Relaxed structures: Cu6Sn5 with Au on 2 of 12 Cu sites

The cell and atoms relaxed within their starting symmetry. The learned potential PET-MAD chose the sites of any additives.

The crystal (Au2Cu10Sn10), relaxed in r2SCAN:
{"group": "P-1", "cell": {"a": 6.673, "b": 6.717, "c": 9.975, "alpha": 82.99, "beta": 82.76, "gamma": 66.63}, "sites": [["Au", "2i", 0.1908, 0.2036, 0.1076], ["Cu", "1a", 0, 0, 0], ["Cu", "1b", 0, 0, 0.5], ["Cu", "2i", 0.16, 0.8334, 0.2583], ["Cu", "2i", 0.1978, 0.191, 0.6043], ["Cu", "2i", 0.3793, 0.4263, 0.211], ["Cu", "2i", 0.4255, 0.3719, 0.7009], ["Sn", "2i", 0.0645, 0.3591, 0.8465], ["Sn", "2i", 0.204, 0.8048, 0.7417], ["Sn", "2i", 0.2266, 0.5554, 0.4738], ["Sn", "2i", 0.373, 0.0522, 0.3609], ["Sn", "2i", 0.4363, 0.7531, 0.0329]]}
